Relaxed structures: Pm-3m ScPd3(111) on P63/mmc Ru(0001)

1 cell of ScPd3(111) on 4 of Ru(0001), with [1-10] along [11-20]; the film is strained by −3.8% and −3.8% in the plane and +2.9% along its normal. The learned potential PET-MAD placed the film on the substrate, for up to three pairs of terminations. DFT then relaxed up to 6 Å on each side of the interface, with the rest of the substrate held and the rest of the film rigid, and the same atoms of each slab alone.

The strained slab of Pm-3m ScPd3(111) alone (18 Pd and 6 Sc atoms), relaxed in r2SCAN+rVV10:
24
Lattice="5.3983 0 0 -2.6992 4.6751 0 0 0 25.6" pbc="T T F"
Pd -0.01 1.552 6.945
Pd -1.357 3.897 6.939
Pd 1.347 3.901 6.946
Sc 2.686 1.562 7.013
Pd 1.345 2.335 9.279
Pd 4.044 2.335 9.278
Pd -0.003 4.674 9.278
Sc 2.696 4.672 9.264
Pd 1.349 0.774 11.621
Pd 4.049 0.774 11.621
Sc 0 3.111 11.621
Pd 2.699 3.111 11.621
Pd 0 1.553 13.977
Sc 2.699 1.553 13.977
Pd -1.35 3.891 13.977
Pd 1.349 3.891 13.977
Pd 1.347 2.334 16.312
Pd 4.047 2.336 16.313
Pd -0.001 4.671 16.312
Sc 2.697 4.67 16.321
Pd 1.339 0.767 18.62
Pd 4.057 0.771 18.621
Sc -0.002 3.114 18.638
Pd 2.694 3.123 18.622
